Relaxed structures from a DFT study of Ge on Ga's site at the intrinsic stacking fault on (111) in GaP (F-43m)

They can include metastable forms, forms that only their symmetry keeps from distorting, and reference structures, such as a clean host or a free molecule. Many lattices were held, and may come from another functional. Learned potentials proposed many of the starting structures, and made any amorphous part.

A periodic cell with the fault and a point defect at one site (95 Ga, 1 Ge and 96 P atoms, charge +1), relaxed in r2SCAN:
192
Lattice="11.5961 -6.695 0 0 13.3901 0 0 0 25.2799" pbc="T T T"
P 5.798 -3.348 2.349
P 9.662 -3.347 2.347
P 0 -0.001 2.347
P 3.865 -0.001 2.347
P 7.731 -0.001 2.35
P 1.933 3.347 2.347
P 5.799 3.348 2.347
P 9.663 3.347 2.349
P 0 6.695 2.349
P 3.865 6.695 2.349
P 7.731 6.694 2.35
P 1.933 10.04 2.347
Ga 7.731 -4.464 3.134
Ga 5.798 -1.116 3.133
Ga 9.664 -1.116 3.134
Ga -0.001 2.232 3.129
Ga 3.867 2.232 3.129
Ga 7.731 2.231 3.134
Ga 1.933 5.578 3.133
Ga 5.798 5.579 3.134
Ga 9.664 5.579 3.133
Ga 0 8.927 3.134
Ga 3.866 8.927 3.134
Ga 1.933 12.272 3.129
P 7.732 -4.464 5.506
P 11.594 -4.462 5.5
P 5.799 -1.116 5.504
P 9.665 -1.116 5.506
P 3.868 2.233 5.5
P 7.731 2.231 5.506
P 1.933 5.579 5.504
P 5.798 5.579 5.506
P 9.664 5.579 5.504
P 0 8.927 5.506
P 3.867 8.927 5.506
P 1.933 12.271 5.5
Ga 9.665 -5.581 6.287
Ga 3.867 -2.23 6.287
Ga 7.732 -2.232 6.287
Ga 1.933 1.116 6.265
Ga 5.798 1.114 6.287
Ga 9.664 1.116 6.29
Ga 0.002 4.463 6.287
Ga 3.864 4.463 6.287
Ga 7.731 4.463 6.287
Ga 1.934 7.811 6.287
Ga 5.799 7.811 6.29
Ga 0 11.159 6.287
P 1.933 1.116 8.641
P 9.664 -5.579 8.662
P 3.866 -2.232 8.662
P 7.731 -2.231 8.658
P 5.799 1.116 8.662
P 9.664 1.116 8.661
P 0 4.463 8.662
P 3.866 4.463 8.662
P 7.732 4.464 8.657
P 1.934 7.81 8.658
P 5.799 7.811 8.661
P 0.001 11.158 8.662
Ga 5.801 -3.347 9.45
Ga 9.662 -3.346 9.446
Ga 0.009 0.005 9.425
Ga 3.858 0.005 9.425
Ga 7.732 -0.001 9.45
Ga 1.933 3.339 9.425
Ga 5.802 3.349 9.446
Ga 9.663 3.348 9.45
Ga 0.002 6.697 9.45
Ga 3.866 6.696 9.45
Ga 7.731 6.694 9.45
Ga 1.934 10.04 9.446
P 5.791 -3.339 11.83
P 9.653 -3.341 11.827
P 0.015 0.009 11.837
P 3.851 0.009 11.837
P 7.72 0.003 11.83
P 1.933 3.33 11.837
P 5.809 3.354 11.827
P 9.671 3.356 11.83
P 0.004 6.685 11.83
P 3.863 6.685 11.83
P 7.742 6.698 11.83
P 1.933 10.031 11.827
Ga 9.652 -5.554 12.647
Ga 7.722 -2.226 12.639
Ga 11.569 -2.234 12.647
Ge 1.933 1.116 12.627
Ga 5.81 1.141 12.648
Ga 9.664 1.116 12.633
Ga 3.894 4.461 12.648
Ga 7.74 4.469 12.639
Ga 1.933 7.801 12.639
Ga 5.798 7.811 12.633
Ga 0.016 11.135 12.647
Ga 3.85 11.136 12.648
P 9.656 -5.574 15.013
P 7.73 -2.231 15.01
P 11.588 -2.228 15.013
P 1.933 1.116 14.988
P 5.806 1.122 15.013
P 9.664 1.116 15.006
P 3.874 4.467 15.013
P 7.732 4.464 15.01
P 1.933 7.81 15.01
P 5.798 7.811 15.006
P 0.001 11.15 15.013
P 3.865 11.15 15.013
Ga 5.804 -3.352 15.807
Ga 9.658 -3.344 15.814
Ga 3.89 -0.013 15.794
Ga 7.738 -0.002 15.807
Ga 9.658 3.343 15.807
Ga 1.933 3.376 15.794
Ga 5.804 3.351 15.814
Ga -0.001 6.703 15.807
Ga 3.867 6.703 15.807
Ga 7.724 6.693 15.807
Ga 11.572 6.681 15.794
Ga 1.933 10.037 15.814
P 9.66 -3.346 18.171
P 0.006 0.004 18.154
P 3.858 0.004 18.154
P 7.73 0.002 18.166
P 11.594 -0.001 18.166
P 1.932 3.34 18.154
P 5.8 3.349 18.171
P 9.665 3.347 18.166
P 3.866 6.694 18.166
P 7.73 6.697 18.166
P 1.932 10.039 18.171
P 5.796 10.042 18.166
Ga 7.728 -4.463 18.96
Ga 11.593 -4.462 18.954
Ga 5.796 -1.115 18.95
Ga 9.662 -1.114 18.96
Ga 3.867 2.233 18.955
Ga 7.733 2.232 18.96
Ga 1.932 5.577 18.95
Ga 5.799 5.581 18.96
Ga 9.664 5.58 18.95
Ga -0.001 8.925 18.96
Ga 3.866 8.925 18.96
Ga 1.932 12.272 18.954
P 7.729 -4.463 21.322
P 1.932 -1.115 21.317
P 5.794 -1.114 21.314
P 9.662 -1.115 21.322
P 0 2.231 21.317
P 3.864 2.231 21.317
P 7.731 2.232 21.322
P 1.932 5.575 21.314
P 5.798 5.58 21.322
P 9.666 5.581 21.314
P -0.001 8.925 21.322
P 3.865 8.925 21.322
Ga 9.663 -5.579 22.108
Ga 3.864 -2.232 22.107
Ga 7.728 -2.23 22.107
Ga 1.932 1.116 22.108
Ga 5.797 1.116 22.107
Ga 9.663 1.116 22.112
Ga -0.001 4.463 22.108
Ga 3.865 4.463 22.107
Ga 7.733 4.465 22.107
Ga 1.932 7.808 22.107
Ga 5.798 7.811 22.112
Ga 0 11.158 22.108
P 9.663 -5.579 24.473
P 3.865 -2.232 24.473
P 7.728 -2.231 24.473
P 1.932 1.115 24.473
P 5.797 1.115 24.473
P 9.663 1.115 24.476
P -0.001 4.463 24.473
P 3.865 4.463 24.473
P 7.732 4.464 24.472
P 1.932 7.808 24.473
P 5.798 7.81 24.476
P 0 11.158 24.473
Ga 5.797 -3.348 25.261
Ga 9.662 -3.347 25.259
Ga 0 0 25.259
Ga 3.865 -0.001 25.259
Ga 7.73 0 25.261
Ga 1.932 3.347 25.259
Ga 5.799 3.348 25.258
Ga 9.664 3.347 25.261
Ga 0 6.694 25.261
Ga 3.865 6.694 25.261
Ga 7.731 6.695 25.261
Ga 1.932 10.041 25.258

A periodic cell with the fault and a point defect at one site (95 Ga, 1 Ge and 96 P atoms, charge +1), relaxed in r2SCAN:
192
Lattice="11.5961 -6.695 0 0 13.3901 0 0 0 25.2799" pbc="T T T"
P 9.662 -3.346 2.347
P -0.001 0 2.346
P 3.867 0 2.348
P 7.73 0 2.347
P 1.933 3.349 2.348
P 9.662 3.346 2.348
P 3.865 6.695 2.347
P 7.728 6.695 2.347
P 1.933 10.041 2.348
P 5.801 -3.35 2.351
P 5.794 3.345 2.351
P -0.001 6.699 2.351
Ga 7.735 -4.466 3.136
Ga 1.934 -1.117 3.122
Ga 5.8 -1.117 3.132
Ga 9.663 -1.113 3.131
Ga -0.001 2.233 3.122
Ga 3.861 2.229 3.136
Ga 7.728 2.23 3.131
Ga 1.932 5.582 3.131
Ga 5.795 5.578 3.131
Ga 9.661 5.578 3.121
Ga 0 8.932 3.136
Ga 3.867 8.925 3.132
P 7.736 -4.466 5.515
P 1.94 -1.12 5.498
P 5.803 -1.118 5.504
P 9.664 -1.111 5.503
P 0 2.239 5.498
P 3.861 2.228 5.515
P 7.728 2.229 5.504
P 1.934 5.583 5.503
P 5.795 5.577 5.503
P 9.657 5.575 5.497
P 0.001 8.933 5.515
P 3.87 8.924 5.504
Ga 9.677 -5.587 6.266
Ga 3.874 -2.236 6.286
Ga 7.737 -2.23 6.291
Ga 1.92 1.108 6.266
Ga 5.798 1.111 6.292
Ga 9.661 1.12 6.292
Ga 0.001 4.473 6.286
Ga 3.861 4.464 6.292
Ga 7.724 4.459 6.285
Ga 1.937 7.814 6.291
Ga 5.8 7.806 6.292
Ga 0.001 11.174 6.267
P 9.679 -5.587 8.667
P 3.878 -2.238 8.655
P 7.74 -2.238 8.66
P 1.922 1.108 8.667
P 5.791 1.112 8.66
P 9.668 1.126 8.66
P 0.002 4.475 8.655
P 3.86 4.456 8.66
P 7.722 4.457 8.655
P 1.933 7.82 8.66
P 5.809 7.807 8.66
P 0.002 11.174 8.667
Ga 5.809 -3.353 9.464
Ga 9.68 -3.324 9.474
Ge 0.002 0 9.457
Ga 3.88 -0.025 9.474
Ga 7.733 0 9.463
Ga 5.791 3.342 9.464
Ga 9.638 3.349 9.474
Ga 1.92 3.37 9.474
Ga 0.002 6.705 9.464
Ga 3.868 6.695 9.463
Ga 7.721 6.67 9.474
Ga 1.963 10.044 9.474
P 5.8 -3.348 11.836
P 9.666 -3.338 11.839
P 0.002 0 11.818
P 3.876 -0.005 11.84
P 7.733 0 11.835
P 5.8 3.347 11.836
P 9.657 3.343 11.839
P 1.934 3.357 11.839
P 0.002 6.695 11.836
P 3.867 6.694 11.835
P 7.725 6.69 11.839
P 1.943 10.038 11.84
Ga 9.64 -5.565 12.626
Ga 3.872 -2.235 12.646
Ga 7.726 -2.228 12.64
Ga 1.96 1.13 12.626
Ga 5.807 1.119 12.64
Ga 9.665 1.108 12.64
Ga 0.002 4.469 12.645
Ga 3.874 4.467 12.64
Ga 7.727 4.46 12.645
Ga 1.935 7.803 12.64
Ga 5.793 7.814 12.64
Ga 0.002 11.128 12.626
P 9.669 -5.582 14.997
P 3.869 -2.233 15.013
P 7.732 -2.232 15.01
P 1.93 1.113 14.997
P 5.799 1.116 15.01
P 9.664 1.116 15.01
P 0.001 4.465 15.012
P 3.867 4.463 15.01
P 7.73 4.462 15.012
P 1.934 7.811 15.01
P 5.799 7.811 15.01
P 0.001 11.163 14.997
Ga 5.801 -3.349 15.805
Ga 9.665 -3.348 15.799
Ga 0.001 0 15.801
Ga 3.866 0 15.799
Ga 7.732 0 15.804
Ga 1.934 3.348 15.799
Ga 5.797 3.346 15.805
Ga 9.664 3.348 15.799
Ga 0.001 6.697 15.805
Ga 3.866 6.695 15.804
Ga 7.732 6.695 15.799
Ga 1.934 10.043 15.799
P 9.663 -3.35 18.161
P 5.798 -3.348 18.166
P 0 0 18.162
P 3.863 0.001 18.161
P 7.73 0 18.165
P 1.933 3.345 18.161
P 5.798 3.348 18.166
P 9.666 3.348 18.161
P 0 6.694 18.166
P 3.865 6.695 18.165
P 7.733 6.696 18.161
P 1.93 10.043 18.161
Ga 7.73 -4.463 18.953
Ga 1.933 -1.116 18.952
Ga 5.797 -1.115 18.952
Ga 9.663 -1.118 18.951
Ga 0 2.232 18.952
Ga 3.866 2.232 18.953
Ga 7.732 2.232 18.952
Ga 1.933 5.578 18.951
Ga 5.799 5.58 18.952
Ga 9.663 5.579 18.952
Ga 0 8.926 18.953
Ga 3.864 8.927 18.952
P 7.73 -4.464 21.318
P 1.932 -1.116 21.318
P 5.796 -1.115 21.317
P 9.662 -1.117 21.317
P -0.001 2.231 21.317
P 3.864 2.232 21.318
P 7.731 2.232 21.317
P 11.595 2.231 21.318
P 1.932 5.578 21.317
P 5.798 5.58 21.317
P 9.663 5.579 21.317
P 3.863 8.927 21.317
Ga 9.662 -5.579 22.104
Ga 3.864 -2.232 22.106
Ga 7.729 -2.232 22.104
Ga 11.595 -2.232 22.105
Ga 1.932 1.116 22.104
Ga 5.798 1.116 22.104
Ga 9.662 1.115 22.104
Ga 3.865 4.464 22.104
Ga 7.73 4.463 22.105
Ga 1.931 7.81 22.104
Ga 5.796 7.811 22.104
Ga -0.001 11.158 22.104
P 9.662 -5.579 24.472
P 3.865 -2.232 24.474
P 7.729 -2.232 24.472
P 11.595 -2.231 24.474
P 1.932 1.116 24.473
P 5.797 1.116 24.472
P 9.662 1.115 24.472
P 3.864 4.463 24.472
P 7.729 4.463 24.474
P 11.595 4.463 24.472
P 1.931 7.81 24.472
P 5.796 7.811 24.472
Ga 11.595 -6.695 25.254
Ga 5.798 -3.349 25.259
Ga 9.661 -3.347 25.256
Ga 3.865 0 25.256
Ga 7.729 0 25.256
Ga 11.595 0.002 25.259
Ga 1.932 3.348 25.256
Ga 5.795 3.346 25.259
Ga 9.662 3.346 25.256
Ga 3.864 6.695 25.256
Ga 7.729 6.695 25.256
Ga 1.931 10.041 25.256

A periodic cell with the fault and a point defect at one site (95 Ga, 1 Ge and 96 P atoms, charge +1), relaxed in r2SCAN:
192
Lattice="11.5961 -6.695 0 0 13.3901 0 0 0 25.2799" pbc="T T T"
P 5.797 -3.347 2.348
P 9.664 -3.348 2.349
P 0.001 -0.001 2.349
P 3.866 0 2.349
P 1.934 3.347 2.349
P 5.801 3.348 2.348
P 9.665 3.347 2.348
P 0.001 6.692 2.348
P 7.732 6.695 2.349
P 1.933 10.042 2.349
P 7.732 -0.001 2.351
P 3.866 6.694 2.351
Ga 7.73 -4.463 3.134
Ga 1.934 -1.117 3.136
Ga 5.798 -1.116 3.137
Ga 9.664 -1.117 3.137
Ga 0.001 2.231 3.136
Ga 3.868 2.232 3.134
Ga 7.732 2.231 3.137
Ga 1.934 5.578 3.137
Ga 5.799 5.579 3.137
Ga 9.664 5.578 3.136
Ga 0.001 8.925 3.134
Ga 3.866 8.926 3.137
P 7.731 -4.463 5.503
P 1.935 -1.116 5.504
P 5.799 -1.116 5.506
P 9.665 -1.116 5.506
P 0.001 2.232 5.504
P 3.868 2.232 5.503
P 7.732 2.232 5.506
P 1.934 5.579 5.506
P 5.8 5.579 5.506
P 9.664 5.579 5.504
P 0.001 8.925 5.503
P 3.867 8.927 5.506
Ga 9.664 -5.579 6.285
Ga 3.867 -2.232 6.29
Ga 7.733 -2.232 6.29
Ga 1.935 1.116 6.285
Ga 5.799 1.115 6.29
Ga 9.665 1.116 6.29
Ga 0.001 4.463 6.29
Ga 3.866 4.463 6.29
Ga 7.732 4.463 6.29
Ga 1.934 7.811 6.29
Ga 5.8 7.81 6.29
Ga 0.002 11.157 6.285
P 9.662 -5.578 8.655
P 3.867 -2.232 8.661
P 7.733 -2.232 8.66
P 1.937 1.118 8.655
P 5.799 1.116 8.66
P 9.664 1.117 8.66
P 0.001 4.463 8.661
P 3.866 4.464 8.66
P 7.732 4.464 8.661
P 1.934 7.812 8.66
P 5.8 7.81 8.66
P 0.001 11.156 8.655
Ga 5.8 -3.348 9.448
Ga 9.665 -3.348 9.448
Ga 0.002 0 9.425
Ga 3.866 0 9.448
Ga 7.732 0 9.449
Ga 1.934 3.347 9.448
Ga 5.799 3.347 9.448
Ga 9.665 3.348 9.448
Ga 0.001 6.696 9.448
Ga 3.867 6.695 9.449
Ga 7.733 6.695 9.448
Ga 1.934 10.043 9.448
P 5.799 -3.347 11.83
P 9.665 -3.348 11.835
P 0.001 0 11.814
P 3.865 0 11.835
P 7.731 0 11.832
P 1.933 3.348 11.835
P 5.798 3.348 11.83
P 9.664 3.348 11.835
P 0.001 6.696 11.83
P 3.866 6.696 11.832
P 7.732 6.695 11.835
P 1.933 10.044 11.835
Ga 9.672 -5.584 12.6
Ga 3.868 -2.233 12.621
Ga 7.73 -2.232 12.623
Ga 1.925 1.112 12.6
Ga 5.799 1.117 12.623
Ga 9.665 1.115 12.623
Ga 0 4.466 12.621
Ga 3.868 4.464 12.623
Ga 7.729 4.462 12.621
Ga 1.932 7.81 12.623
Ga 5.798 7.812 12.623
Ga 0 11.168 12.6
P 9.679 -5.588 15.012
P 3.876 -2.237 15.002
P 7.738 -2.239 15.003
P 1.918 1.108 15.011
P 5.788 1.114 15.003
P 9.667 1.126 15.003
P 0 4.476 15.002
P 3.858 4.456 15.003
P 7.721 4.458 15.002
P 1.93 7.821 15.003
P 5.809 7.809 15.003
P 0 11.176 15.011
Ga 5.808 -3.352 15.806
Ga 9.678 -3.325 15.815
Ge 0 0 15.799
Ga 3.878 -0.024 15.815
Ga 7.731 0 15.801
Ga 5.789 3.342 15.806
Ga 9.637 3.349 15.815
Ga 1.918 3.371 15.815
Ga 0 6.706 15.806
Ga 3.866 6.696 15.801
Ga 7.719 6.672 15.815
Ga 1.96 10.044 15.815
P -0.001 0 18.146
P 5.798 -3.348 18.167
P 9.657 -3.343 18.17
P 3.872 0.003 18.17
P 7.73 0 18.163
P 5.797 3.347 18.166
P 9.662 3.34 18.17
P 1.938 3.352 18.17
P -0.001 6.695 18.166
P 3.865 6.695 18.163
P 7.723 6.698 18.17
P 1.933 10.035 18.17
Ga 7.726 -4.461 18.965
Ga 1.957 -1.13 18.951
Ga 5.805 -1.119 18.962
Ga 9.662 -1.108 18.962
Ga 3.869 2.234 18.965
Ga 7.724 2.227 18.962
Ga 0 2.26 18.951
Ga 1.933 5.587 18.962
Ga 5.79 5.576 18.962
Ga 9.638 5.564 18.951
Ga -0.001 8.921 18.965
Ga 3.872 8.922 18.962
P 7.729 -4.463 21.324
P 1.925 -1.112 21.311
P 5.797 -1.115 21.322
P 9.662 -1.117 21.322
P -0.001 2.223 21.312
P 3.866 2.232 21.324
P 7.731 2.231 21.322
P 1.933 5.578 21.322
P 5.798 5.58 21.322
P 9.67 5.583 21.311
P -0.001 8.924 21.324
P 3.864 8.925 21.322
Ga 9.66 -5.578 22.112
Ga 3.863 -2.231 22.106
Ga 7.729 -2.231 22.115
Ga 1.935 1.117 22.112
Ga 5.799 1.116 22.115
Ga 9.663 1.114 22.115
Ga -0.001 4.461 22.106
Ga 3.866 4.464 22.115
Ga 7.732 4.464 22.106
Ga 1.932 7.809 22.115
Ga 5.796 7.811 22.115
Ga 0 11.155 22.111
P 9.664 -5.58 24.474
P 3.862 -2.231 24.47
P 7.73 -2.232 24.477
P 1.932 1.115 24.473
P 5.799 1.115 24.477
P 9.664 1.114 24.477
P 0 4.459 24.47
P 3.866 4.463 24.477
P 7.734 4.464 24.47
P 1.933 7.809 24.477
P 5.797 7.811 24.477
P 0 11.158 24.473
Ga 5.796 -3.347 25.262
Ga 9.663 -3.348 25.263
Ga 0 -0.001 25.264
Ga 3.866 0 25.263
Ga 7.731 -0.001 25.266
Ga 1.933 3.347 25.263
Ga 5.801 3.348 25.262
Ga 9.664 3.347 25.263
Ga 0 6.691 25.262
Ga 3.866 6.694 25.266
Ga 7.731 6.695 25.263
Ga 1.932 10.041 25.263

A periodic cell with the fault and a point defect at one site (95 Ga, 1 Ge and 96 P atoms, charge +1), relaxed in r2SCAN:
192
Lattice="11.5961 -6.695 0 0 13.3901 0 0 0 25.2799" pbc="T T T"
P 5.802 -3.35 2.347
P 3.872 -0.004 2.341
P 7.734 -0.002 2.347
P 9.659 3.345 2.347
P 1.932 3.355 2.341
P 0 6.7 2.347
P 3.865 6.699 2.347
P 7.726 6.693 2.347
P 11.589 6.691 2.341
P 9.668 -3.35 2.359
P 5.792 3.344 2.359
P 1.933 10.049 2.359
Ga 1.933 -1.1 3.111
Ga 5.806 -1.121 3.13
Ga 9.668 -1.114 3.135
Ga 0.013 2.224 3.111
Ga 3.851 2.224 3.111
Ga 7.729 2.227 3.135
Ga 11.593 2.236 3.135
Ga 1.932 5.589 3.13
Ga 5.793 5.58 3.135
Ga 9.655 5.575 3.13
Ga 3.868 8.93 3.135
Ga 7.732 8.922 3.135
P 7.739 -4.468 5.504
P 1.932 -1.102 5.513
P 5.807 -1.123 5.501
P 9.669 -1.123 5.504
P 0.012 2.223 5.513
P 3.851 2.223 5.513
P 7.72 2.227 5.504
P 1.931 5.59 5.501
P 5.79 5.572 5.504
P 9.652 5.573 5.501
P 0.001 8.935 5.504
P 3.862 8.935 5.505
Ga 3.892 -2.232 6.313
Ga 7.74 -2.238 6.303
Ge 1.931 1.115 6.3
Ga 5.81 1.09 6.314
Ga 9.662 1.115 6.302
Ga 0.013 4.486 6.313
Ga 3.85 4.486 6.314
Ga 7.72 4.457 6.303
Ga 11.568 4.463 6.313
Ga 1.932 7.821 6.303
Ga 5.797 7.81 6.302
Ga 9.65 7.786 6.313
P 1.932 1.114 8.648
P 7.73 -2.233 8.663
P 11.589 -2.228 8.668
P 5.804 1.116 8.668
P 9.662 1.115 8.663
P 3.869 4.467 8.668
P 7.729 4.461 8.663
P 11.593 4.454 8.668
P 1.931 7.81 8.663
P 5.797 7.809 8.663
P 9.655 7.812 8.668
P 3.866 11.149 8.668
Ga 9.658 -3.346 9.467
Ga 3.89 -0.016 9.456
Ga 7.737 -0.006 9.467
Ga 11.595 0.007 9.467
Ga 5.801 3.349 9.468
Ga 9.655 3.342 9.467
Ga 1.932 3.376 9.456
Ga 3.864 6.702 9.467
Ga 7.722 6.689 9.467
Ga 11.569 6.679 9.456
Ga 1.932 10.036 9.467
Ga 5.804 10.037 9.467
P 5.798 -3.349 11.837
P 9.662 -3.348 11.836
P 0.004 0.002 11.826
P 3.86 0.002 11.826
P 7.73 -0.001 11.837
P 1.932 3.341 11.826
P 5.798 3.347 11.836
P 9.663 3.347 11.837
P -0.001 6.694 11.837
P 3.865 6.694 11.837
P 7.73 6.694 11.837
P 1.932 10.04 11.836
Ga 9.663 -5.58 12.631
Ga 7.729 -2.232 12.636
Ga 11.595 -2.233 12.631
Ga 1.932 1.115 12.636
Ga 5.797 1.115 12.631
Ga 9.663 1.115 12.637
Ga 3.865 4.462 12.631
Ga 7.731 4.463 12.636
Ga 1.932 7.809 12.636
Ga 5.797 7.81 12.637
Ga 0 11.157 12.631
Ga 3.864 11.157 12.631
P 9.665 -5.579 15.004
P 3.866 -2.229 15.004
P 7.732 -2.231 15.008
P 1.934 1.117 15.007
P 5.798 1.115 15.004
P 9.664 1.117 15.009
P 0.002 4.463 15.004
P 3.865 4.464 15.004
P 7.731 4.464 15.008
P 1.934 7.812 15.008
P 5.799 7.812 15.009
P 0 11.161 15.004
Ga 5.799 -3.346 15.798
Ga 9.666 -3.347 15.796
Ga 0 0.001 15.799
Ga 3.867 0.001 15.799
Ga 7.731 0.001 15.798
Ga 1.934 3.349 15.799
Ga 5.798 3.348 15.796
Ga 9.664 3.349 15.798
Ga 0.001 6.695 15.798
Ga 3.866 6.695 15.798
Ga 7.732 6.696 15.798
Ga 1.934 10.045 15.796
P 5.799 -3.345 18.162
P 9.665 -3.346 18.161
P 0.001 0.002 18.163
P 3.867 0.002 18.163
P 7.732 0.002 18.162
P 1.934 3.35 18.163
P 5.799 3.349 18.16
P 9.665 3.35 18.162
P 0.002 6.696 18.162
P 3.867 6.696 18.162
P 7.733 6.697 18.162
P 1.934 10.045 18.16
Ga 7.732 -4.461 18.948
Ga 1.934 -1.114 18.949
Ga 9.665 -1.114 18.948
Ga 0.001 2.234 18.949
Ga 3.867 2.234 18.949
Ga 7.732 2.234 18.948
Ga 5.8 5.581 18.948
Ga 0.002 8.929 18.948
Ga 3.866 8.929 18.948
Ga 5.8 -1.114 18.95
Ga 1.934 5.582 18.95
Ga 9.665 5.581 18.95
P 7.732 -4.461 21.316
P 1.934 -1.114 21.317
P 5.801 -1.114 21.319
P 9.665 -1.114 21.316
P 0.001 2.234 21.317
P 3.867 2.234 21.317
P 7.732 2.234 21.316
P 1.934 5.583 21.319
P 5.8 5.581 21.316
P 9.664 5.581 21.319
P 0.002 8.929 21.316
P 3.867 8.929 21.316
Ga 9.664 -5.577 22.101
Ga 3.867 -2.23 22.101
Ga 7.734 -2.231 22.104
Ga 1.934 1.118 22.098
Ga 5.801 1.118 22.101
Ga 9.665 1.118 22.1
Ga 0.001 4.466 22.101
Ga 3.868 4.466 22.101
Ga 7.73 4.465 22.103
Ga 1.934 7.816 22.103
Ga 5.8 7.813 22.1
Ga 0.001 11.16 22.101
P 9.662 -5.578 24.472
P 3.867 -2.232 24.472
P 7.735 -2.233 24.475
P 1.933 1.117 24.469
P 5.801 1.117 24.472
P 9.664 1.117 24.47
P 0 4.467 24.472
P 3.867 4.467 24.472
P 7.727 4.463 24.475
P 1.933 7.817 24.475
P 5.799 7.812 24.47
P -0.001 11.158 24.472
Ga -0.001 0.001 25.246
Ga 3.868 0.001 25.245
Ga 1.933 3.351 25.245
Ga 5.801 -3.347 25.255
Ga 9.669 -3.349 25.26
Ga 7.734 0 25.255
Ga 5.794 3.346 25.26
Ga 9.662 3.348 25.255
Ga 0.001 6.699 25.255
Ga 3.866 6.699 25.255
Ga 7.729 6.695 25.255
Ga 1.933 10.05 25.26
